Relaxed structures: P-3m1 Ni2In3(10-10) on P63mc AlN(10-10)

4 cells of Ni2In3(10-10) on 6 of AlN(10-10), with [2-423] along [0001]; the film is strained by +3.6% and −3.1% in the plane and +0.1% along its normal. The learned potential PET-MAD placed the film on the substrate, for up to three pairs of terminations. DFT then relaxed up to 6 Å on each side of the interface, with the rest of the substrate held and the rest of the film rigid, and the same atoms of each slab alone.

The interface (84 Al, 48 In, 84 N and 32 Ni atoms), relaxed in r2SCAN+rVV10:
248
Lattice="0 9.9436 0 -9.3047 -4.9718 0 0 0 46.08" pbc="T T F"
N -6.205 -1.884 6.672
N -6.205 3.088 6.672
N -3.103 3.088 6.672
N -0.002 3.088 6.672
N -3.103 8.06 6.672
N -0.002 8.06 6.672
Al -6.206 -0.134 6.868
Al -3.104 -0.134 6.868
Al -6.206 4.838 6.868
Al -3.104 4.838 6.868
Al -0.003 4.838 6.868
Al -0.003 9.81 6.868
Al -7.755 -2.468 7.438
Al -4.653 -2.468 7.438
Al -7.755 2.504 7.438
Al -4.653 2.504 7.438
Al -1.552 2.504 7.438
Al -1.552 7.476 7.438
N -7.756 0.605 7.501
N -4.655 0.605 7.501
N -1.553 0.605 7.501
N -7.756 5.576 7.501
N -4.655 5.576 7.501
N -1.553 5.576 7.501
N -7.755 -1.907 9.311
N -4.654 -1.907 9.311
Al -7.755 -0.022 9.347
Al -4.654 -0.023 9.347
Al -1.552 -0.022 9.347
N -7.755 3.065 9.311
N -4.654 3.065 9.311
N -1.552 3.065 9.311
Al -7.755 4.949 9.347
Al -4.654 4.949 9.347
Al -1.552 4.949 9.347
N -1.552 8.037 9.311
Al -6.204 -2.482 10.194
N -6.205 0.586 10.197
N -3.103 0.586 10.197
N -0.002 0.586 10.197
Al -6.204 2.49 10.194
Al -3.103 2.49 10.194
Al -0.001 2.49 10.194
N -6.205 5.558 10.197
N -3.103 5.558 10.197
N -0.002 5.558 10.197
Al -3.103 7.461 10.194
Al -0.001 7.461 10.194
N -6.203 -1.906 11.992
Al -6.203 -0.008 11.992
Al -3.102 -0.008 11.992
N -6.203 3.066 11.992
N -3.102 3.066 11.992
N 0 3.066 11.992
Al -6.203 4.963 11.992
Al -3.102 4.963 11.992
Al 0 4.963 11.992
N -3.102 8.038 11.992
N 0 8.038 11.992
Al 0 9.935 11.992
Al -7.754 -2.494 12.887
N -7.754 0.58 12.887
N -4.652 0.58 12.887
N -1.551 0.58 12.887
Al -7.754 2.478 12.887
Al -4.652 2.478 12.887
Al -1.551 2.478 12.887
N -7.754 5.552 12.887
N -4.652 5.552 12.887
N -1.551 5.552 12.887
Al -4.652 7.449 12.887
Al -1.551 7.449 12.887
N -7.754 -1.906 14.678
N -4.652 -1.906 14.678
Al -7.754 -0.008 14.678
Al -4.652 -0.008 14.678
Al -1.551 -0.008 14.678
N -7.754 3.066 14.678
N -4.652 3.066 14.678
N -1.551 3.066 14.678
Al -7.754 4.963 14.678
Al -4.652 4.963 14.678
Al -1.551 4.963 14.678
N -1.551 8.038 14.678
Al -6.203 -2.494 15.573
N -6.203 0.58 15.573
N -3.102 0.58 15.573
N 0 0.58 15.573
Al -6.203 2.477 15.573
Al -3.102 2.478 15.573
Al 0 2.478 15.573
N -6.203 5.552 15.573
N -3.102 5.552 15.573
N 0 5.552 15.573
Al -3.102 7.449 15.573
Al 0 7.449 15.573
N -6.203 -1.906 17.364
Al -6.203 -0.008 17.364
Al -3.102 -0.008 17.364
N -6.203 3.066 17.364
N -3.102 3.066 17.364
N 0 3.066 17.364
Al -6.203 4.963 17.364
Al -3.102 4.963 17.364
Al 0 4.963 17.364
N -3.102 8.038 17.364
N 0 8.038 17.364
Al 0 9.935 17.364
Al -7.754 -2.494 18.259
N -7.754 0.58 18.259
N -4.652 0.58 18.259
N -1.551 0.58 18.259
Al -7.754 2.478 18.259
Al -4.652 2.478 18.259
Al -1.551 2.478 18.259
N -7.754 5.552 18.259
N -4.652 5.552 18.259
N -1.551 5.552 18.259
Al -4.652 7.449 18.259
Al -1.551 7.449 18.259
N -4.657 3.071 20.044
Al -7.749 4.966 20.048
N -1.555 8.047 20.045
N -7.756 -1.899 20.052
N -4.664 -1.909 20.056
Al -7.752 -0.003 20.051
Al -4.647 -0.01 20.056
Al -1.554 0.008 20.06
N -7.741 3.066 20.054
N -1.555 3.067 20.063
Al -4.643 4.968 20.061
Al -1.559 4.966 20.061
N -9.295 -4.373 20.921
N -6.196 0.583 20.93
Al -9.302 2.477 20.907
Al -3.122 2.479 20.937
N -6.2 5.545 20.935
N -0.003 5.556 20.932
Al -3.108 7.441 20.927
Al -9.297 -2.485 20.957
Al -6.221 -2.507 20.953
N -3.107 0.585 20.964
Al -6.187 2.475 20.957
N -3.098 5.552 20.973
Al -9.289 -4.934 22.725
Al -6.206 -0.03 22.72
N -9.296 3.128 22.688
N -3.185 3.102 22.727
Al -6.189 4.981 22.741
Al -0.005 4.985 22.749
N -3.105 8.052 22.714
N -6.259 -1.911 22.751
Al -3.095 -0.006 22.793
N -6.165 3.067 22.787
N -0.002 3.101 22.779
Al -3.109 5.009 22.831
N -7.743 0.656 23.488
N -1.52 0.673 23.537
Al -7.768 2.491 23.516
Al -1.629 2.524 23.496
Al -1.53 7.445 23.476
Al -4.686 -2.459 23.612
N -4.681 0.464 23.64
N -7.741 5.559 23.564
N -4.678 5.611 23.618
N -1.507 5.614 23.622
Al -7.771 -2.528 23.724
Al -4.646 2.321 23.719
Ni -5.012 -0.537 25.396
Ni -7.612 5.475 25.529
Ni -1.019 6.368 25.521
In -7.695 0.265 25.633
In -5.113 4.449 25.559
In -0.837 1.187 25.664
Ni -3.1 2.838 25.76
In -2.981 7.883 25.943
Ni -7.994 -2.142 26.422
Ni -5.476 1.871 26.53
In -7.918 3.042 26.5
In -1.007 4.043 26.603
In -5.607 6.91 26.773
In -3.268 0.561 26.984
Ni -3.158 5.474 27.021
Ni -0.897 9.078 27.059
In -6.011 -0.416 27.97
In -8.253 -4.248 28.052
In -3.801 3.276 28.145
In -1.173 6.807 28.095
In -8.833 -1.47 29.2
In -6.543 2.28 29.203
Ni -6.529 -2.632 29.333
Ni -8.847 3.507 29.313
Ni -1.894 4.711 29.337
In -4.191 6.039 29.34
In -1.843 -0.238 29.403
Ni -4.24 1.05 29.386
Ni -8.998 -3.85 30.584
In -4.37 -1.354 30.584
Ni -6.672 -0.122 30.584
In -9.022 1.132 30.584
In -2.044 2.375 30.584
Ni -4.346 3.607 30.584
In -6.696 4.861 30.584
Ni -2.02 7.336 30.584
In -7.176 -2.338 31.848
In -4.85 1.391 31.848
In -2.524 5.12 31.848
In -0.197 8.849 31.848
Ni -5.354 -0.827 33.111
In -7.657 0.405 33.111
In -0.678 1.648 33.111
Ni -3.028 2.902 33.111
In -5.33 4.134 33.111
Ni -7.68 5.388 33.111
Ni -0.701 6.631 33.111
In -3.004 7.863 33.111
In -3.221 0.517 34.35
In -7.874 3.003 34.35
In -0.895 4.246 34.35
In -5.548 6.732 34.35
Ni -7.844 -1.972 34.361
Ni -5.518 1.757 34.361
Ni -3.192 5.486 34.361
Ni -0.865 9.215 34.361
In -8.308 -4.211 35.641
In -5.981 -0.482 35.641
In -3.655 3.247 35.641
In -1.329 6.976 35.641
In -8.846 -1.416 36.834
In -1.867 -0.173 36.834
In -6.519 2.313 36.834
In -4.193 6.042 36.834
Ni -6.535 -2.681 36.888
Ni -4.209 1.048 36.888
Ni -8.861 3.533 36.888
Ni -1.882 4.776 36.888
Ni -8.966 -3.839 38.156
Ni -6.64 -0.11 38.156
Ni -4.314 3.619 38.156
Ni -1.988 7.347 38.156
In -4.323 -1.331 38.282
In -8.976 1.155 38.282
In -1.997 2.398 38.282
In -6.649 4.884 38.282
In -7.433 -2.175 39.433
In -5.107 1.554 39.433
In -2.781 5.283 39.433
In -0.455 9.012 39.433

The strained slab of P-3m1 Ni2In3(10-10) alone (48 In and 32 Ni atoms), relaxed in r2SCAN+rVV10:
80
Lattice="0 9.9436 0 -9.3047 -4.9718 0 0 0 28" pbc="T T F"
In -7.567 0.329 7.098
In -0.589 1.571 7.098
In -5.241 4.057 7.098
In -2.914 7.787 7.098
Ni -5.227 -0.763 7.292
Ni -2.902 2.964 7.292
Ni -7.554 5.451 7.292
Ni -0.575 6.695 7.292
In -3.171 0.543 8.117
In -7.824 3.029 8.113
In -0.846 4.272 8.112
In -5.498 6.759 8.112
Ni -7.794 -2.029 8.307
Ni -5.468 1.701 8.307
Ni -3.142 5.43 8.306
Ni -0.815 9.158 8.308
In -8.338 -4.219 9.638
In -6.013 -0.491 9.637
In -3.686 3.239 9.638
In -1.36 6.967 9.638
In -8.85 -1.431 10.756
In -1.871 -0.189 10.758
In -6.524 2.297 10.757
In -4.198 6.026 10.756
Ni -6.547 -2.69 10.866
Ni -4.221 1.039 10.865
Ni -8.873 3.525 10.865
Ni -1.895 4.768 10.866
Ni -9.004 -3.838 12.106
In -4.376 -1.342 12.106
Ni -6.678 -0.109 12.106
In -9.028 1.144 12.106
In -2.05 2.387 12.106
Ni -4.352 3.619 12.106
In -6.702 4.873 12.106
Ni -2.026 7.348 12.106
In -7.182 -2.326 13.37
In -4.856 1.403 13.37
In -2.53 5.132 13.37
In -0.203 8.861 13.37
Ni -5.36 -0.815 14.633
In -7.662 0.417 14.633
In -0.684 1.66 14.633
Ni -3.034 2.914 14.633
In -5.336 4.146 14.633
Ni -7.686 5.4 14.633
Ni -0.707 6.643 14.633
In -3.01 7.875 14.633
Ni -7.85 -1.96 15.883
In -3.227 0.529 15.871
Ni -5.524 1.769 15.883
In -7.88 3.015 15.871
In -0.901 4.258 15.871
Ni -3.198 5.498 15.883
In -5.553 6.744 15.871
Ni -0.871 9.227 15.883
In -8.314 -4.199 17.163
In -5.987 -0.47 17.163
In -3.661 3.259 17.163
In -1.335 6.987 17.163
Ni -6.541 -2.669 18.41
In -8.852 -1.404 18.356
In -1.873 -0.161 18.356
Ni -4.215 1.06 18.41
In -6.525 2.325 18.356
Ni -8.867 3.546 18.41
Ni -1.888 4.788 18.41
In -4.199 6.054 18.356
Ni -8.972 -3.827 19.678
Ni -6.646 -0.098 19.678
Ni -4.32 3.631 19.678
Ni -1.994 7.359 19.678
In -4.329 -1.319 19.804
In -8.982 1.167 19.804
In -2.003 2.41 19.804
In -6.655 4.896 19.804
In -7.439 -2.163 20.955
In -5.113 1.566 20.955
In -2.787 5.295 20.955
In -0.461 9.024 20.955

The interface (84 Al, 48 In, 84 N and 32 Ni atoms), relaxed in r2SCAN+rVV10:
248
Lattice="0 9.9436 0 -9.3047 -4.9718 0 0 0 46.08" pbc="T T F"
N -6.205 -1.884 6.674
N -6.205 3.088 6.674
N -3.103 3.088 6.674
N -0.002 3.088 6.674
N -3.103 8.06 6.674
N -0.002 8.06 6.674
Al -6.206 -0.134 6.87
Al -3.104 -0.134 6.87
Al -6.206 4.838 6.87
Al -3.104 4.838 6.87
Al -0.003 4.838 6.87
Al -0.003 9.81 6.87
Al -7.755 -2.468 7.44
Al -4.653 -2.468 7.44
Al -7.755 2.504 7.44
Al -4.653 2.504 7.44
Al -1.552 2.504 7.44
Al -1.552 7.476 7.44
N -7.756 0.605 7.503
N -4.655 0.605 7.503
N -1.553 0.605 7.503
N -7.756 5.576 7.503
N -4.655 5.576 7.503
N -1.553 5.576 7.503
N -7.755 -1.907 9.313
N -4.654 -1.907 9.313
Al -7.755 -0.022 9.349
Al -4.654 -0.023 9.349
Al -1.552 -0.022 9.349
N -7.755 3.065 9.313
N -4.654 3.065 9.313
N -1.552 3.065 9.313
Al -7.755 4.949 9.349
Al -4.654 4.949 9.349
Al -1.552 4.949 9.349
N -1.552 8.037 9.313
Al -6.204 -2.482 10.196
N -6.205 0.586 10.2
N -3.103 0.586 10.2
N -0.002 0.586 10.2
Al -6.204 2.49 10.196
Al -3.103 2.49 10.196
Al -0.001 2.49 10.196
N -6.205 5.558 10.2
N -3.103 5.558 10.2
N -0.002 5.558 10.2
Al -3.103 7.461 10.196
Al -0.001 7.461 10.196
N -6.203 -1.906 11.994
Al -6.203 -0.008 11.994
Al -3.102 -0.008 11.994
N -6.203 3.066 11.994
N -3.102 3.066 11.994
N 0 3.066 11.994
Al -6.203 4.963 11.994
Al -3.102 4.963 11.994
Al 0 4.963 11.994
N -3.102 8.038 11.994
N 0 8.038 11.994
Al 0 9.935 11.994
Al -7.754 -2.494 12.889
N -7.754 0.58 12.889
N -4.652 0.58 12.889
N -1.551 0.58 12.889
Al -7.754 2.478 12.889
Al -4.652 2.478 12.889
Al -1.551 2.478 12.889
N -7.754 5.552 12.889
N -4.652 5.552 12.889
N -1.551 5.552 12.889
Al -4.652 7.449 12.889
Al -1.551 7.449 12.889
N -7.754 -1.906 14.68
N -4.652 -1.906 14.68
Al -7.754 -0.008 14.68
Al -4.652 -0.008 14.68
Al -1.551 -0.008 14.68
N -7.754 3.066 14.68
N -4.652 3.066 14.68
N -1.551 3.066 14.68
Al -7.754 4.963 14.68
Al -4.652 4.963 14.68
Al -1.551 4.963 14.68
N -1.551 8.038 14.68
Al -6.203 -2.494 15.575
N -6.203 0.58 15.575
N -3.102 0.58 15.575
N 0 0.58 15.575
Al -6.203 2.477 15.575
Al -3.102 2.478 15.575
Al 0 2.478 15.575
N -6.203 5.552 15.575
N -3.102 5.552 15.575
N 0 5.552 15.575
Al -3.102 7.449 15.575
Al 0 7.449 15.575
N -6.203 -1.906 17.366
Al -6.203 -0.008 17.366
Al -3.102 -0.008 17.366
N -6.203 3.066 17.366
N -3.102 3.066 17.366
N 0 3.066 17.366
Al -6.203 4.963 17.366
Al -3.102 4.963 17.366
Al 0 4.963 17.366
N -3.102 8.038 17.366
N 0 8.038 17.366
Al 0 9.935 17.366
Al -7.754 -2.494 18.262
N -7.754 0.58 18.262
N -4.652 0.58 18.262
N -1.551 0.58 18.262
Al -7.754 2.478 18.262
Al -4.652 2.478 18.262
Al -1.551 2.478 18.262
N -7.754 5.552 18.262
N -4.652 5.552 18.262
N -1.551 5.552 18.262
Al -4.652 7.449 18.262
Al -1.551 7.449 18.262
N -4.652 3.067 20.048
Al -4.662 4.968 20.043
Al -1.542 4.964 20.04
N -7.763 -1.902 20.06
N -4.66 -1.905 20.07
Al -7.762 -0.002 20.068
Al -4.657 -0.005 20.064
Al -1.548 -0.001 20.056
N -7.766 3.065 20.055
N -1.551 3.067 20.06
Al -7.749 4.966 20.063
N -1.54 8.047 20.051
N -3.102 0.589 20.948
N 0 0.576 20.945
Al -6.21 2.466 20.914
Al -3.106 2.471 20.934
N -3.097 5.559 20.894
Al -3.08 7.456 20.924
Al -6.225 -2.499 20.951
N -6.209 0.571 20.969
Al -0.002 2.47 20.953
N -6.192 5.556 20.955
N -0.014 5.56 20.958
Al -0.008 7.453 20.971
N -6.203 3.067 22.682
Al -3.098 4.977 22.663
N -3.063 8.095 22.715
N -6.253 -1.885 22.793
Al -6.217 0.009 22.802
Al -3.098 0.029 22.766
N -3.123 3.084 22.757
N -0.007 3.097 22.752
Al -9.259 4.964 22.757
Al -6.194 4.972 22.79
Al -0.058 4.997 22.77
N -0.007 8.039 22.801
Al -4.638 -2.478 23.408
N -4.592 5.656 23.544
N -7.802 0.581 23.621
N -1.522 0.657 23.556
Al -4.685 2.408 23.562
Al -7.733 2.451 23.619
Al -1.547 2.503 23.583
N -7.735 5.525 23.589
N -1.629 5.599 23.611
Al -7.806 -2.616 23.657
N -4.64 0.563 23.652
Al -1.561 7.47 23.718
In -3.232 5.8 25.377
In -8.063 -0.51 25.563
In -1.283 0.256 25.674
In -6.091 3.038 25.827
In -4.442 -0.4 26.117
Ni -2.232 7.98 26.352
Ni -8.848 -2.747 26.625
In -1.957 3.235 26.598
In -8.939 2.247 26.728
In -6.524 5.891 26.67
Ni -6.574 0.862 27.101
Ni -4.317 4.397 27.051
Ni -4.341 7.136 27.677
Ni -8.955 -0.153 27.994
In -6.656 -1.516 28.136
Ni -1.949 1.017 28.074
In -4.411 1.999 28.116
In -2.075 5.866 28.135
In -8.909 4.849 28.151
Ni -6.643 3.539 28.25
In -2.605 -1.222 29.116
In -0.237 2.621 29.255
In -7.287 1.343 29.422
In -4.861 5.077 29.387
In -5.306 -2.149 30.621
Ni -7.693 -0.932 30.599
Ni -0.75 0.332 30.554
In -3.002 1.555 30.6
Ni -5.363 2.812 30.62
In -0.679 5.295 30.619
Ni -3.009 6.587 30.609
In -7.665 4.076 30.667
In -7.873 -3.289 31.862
Ni -3.197 -0.813 31.861
In -5.547 0.44 31.862
Ni -7.849 1.673 31.861
Ni -0.871 2.915 31.861
In -3.221 4.169 31.862
Ni -5.523 5.401 31.861
In -0.894 7.898 31.862
In -8.353 -0.544 33.125
In -1.374 0.699 33.125
In -6.027 3.185 33.125
In -3.701 6.914 33.125
Ni -8.857 -2.762 34.388
In -4.181 -0.287 34.389
Ni -6.531 0.967 34.388
In -8.834 2.199 34.389
In -1.855 3.442 34.389
Ni -4.205 4.696 34.388
In -6.507 5.928 34.389
Ni -1.878 8.425 34.388
Ni -9.023 -0.168 35.636
Ni -2.044 1.075 35.636
Ni -6.697 3.561 35.636
Ni -4.371 7.29 35.636
In -6.705 -1.429 35.713
In -4.379 2.3 35.713
In -9.031 4.786 35.713
In -2.053 6.029 35.713
In -2.539 -1.149 36.856
In -7.192 1.337 36.856
In -0.213 2.58 36.856
In -4.865 5.066 36.856
Ni -7.733 -0.861 38.2
Ni -0.754 0.382 38.2
Ni -5.407 2.868 38.2
Ni -3.08 6.597 38.2
In -5.378 -2.159 38.346
In -3.052 1.57 38.346
In -7.704 4.056 38.346
In -0.726 5.299 38.346
Ni -3.338 -0.84 39.198
Ni -7.99 1.646 39.198
Ni -1.011 2.889 39.198
Ni -5.664 5.375 39.198
In -7.987 -3.187 39.449
In -5.661 0.542 39.449
In -3.335 4.271 39.449
In -1.009 8 39.449

The strained slab of P-3m1 Ni2In3(10-10) alone (48 In and 32 Ni atoms), relaxed in r2SCAN+rVV10:
80
Lattice="0 9.9436 0 -9.3047 -4.9718 0 0 0 28" pbc="T T F"
In -8.108 -0.716 7.046
In -1.136 0.531 7.046
In -5.782 3.014 7.047
In -3.46 6.745 7.047
In -4.282 -0.297 8.198
In -8.935 2.188 8.197
In -1.956 3.432 8.197
In -6.608 5.918 8.197
Ni -8.943 -2.763 8.326
Ni -6.617 0.966 8.327
Ni -4.29 4.696 8.327
Ni -1.964 8.425 8.327
In -6.741 -1.459 9.649
Ni -9.038 -0.189 9.566
Ni -2.059 1.054 9.568
In -4.414 2.27 9.649
Ni -6.712 3.539 9.566
In -9.067 4.755 9.646
In -2.089 5.998 9.648
Ni -4.386 7.268 9.567
In -2.615 -1.145 10.826
In -7.267 1.341 10.825
In -0.288 2.584 10.825
In -4.942 5.07 10.826
In -5.374 -2.14 12.115
Ni -7.739 -0.889 12.128
Ni -0.76 0.354 12.127
In -3.048 1.589 12.115
Ni -5.413 2.84 12.128
In -7.701 4.075 12.114
In -0.722 5.318 12.114
Ni -3.086 6.568 12.128
In -7.916 -3.275 13.37
Ni -3.24 -0.799 13.369
In -5.59 0.454 13.37
Ni -7.892 1.687 13.369
Ni -0.914 2.929 13.369
In -3.264 4.183 13.37
Ni -5.566 5.415 13.369
In -0.938 7.912 13.37
In -8.396 -0.529 14.633
In -1.417 0.714 14.633
In -6.07 3.199 14.633
In -3.744 6.928 14.633
Ni -8.9 -2.748 15.896
In -4.224 -0.273 15.897
Ni -6.574 0.981 15.896
In -8.877 2.213 15.897
In -1.898 3.456 15.897
Ni -4.248 4.71 15.896
In -6.55 5.942 15.897
Ni -1.921 8.439 15.896
Ni -9.066 -0.154 17.144
Ni -2.087 1.089 17.144
Ni -6.74 3.575 17.144
Ni -4.414 7.304 17.144
In -6.748 -1.415 17.221
In -4.422 2.314 17.221
In -9.074 4.8 17.221
In -2.096 6.043 17.221
In -2.582 -1.135 18.364
In -7.235 1.351 18.364
In -0.256 2.594 18.364
In -4.909 5.08 18.364
Ni -7.776 -0.847 19.708
Ni -0.797 0.396 19.708
Ni -5.45 2.882 19.708
Ni -3.123 6.611 19.708
In -5.421 -2.144 19.854
In -3.095 1.585 19.854
In -7.747 4.07 19.854
In -0.769 5.313 19.854
Ni -3.381 -0.826 20.706
Ni -8.033 1.66 20.706
Ni -1.054 2.903 20.706
Ni -5.707 5.389 20.706
In -8.03 -3.172 20.957
In -5.704 0.556 20.957
In -3.378 4.285 20.957
In -1.052 8.014 20.957
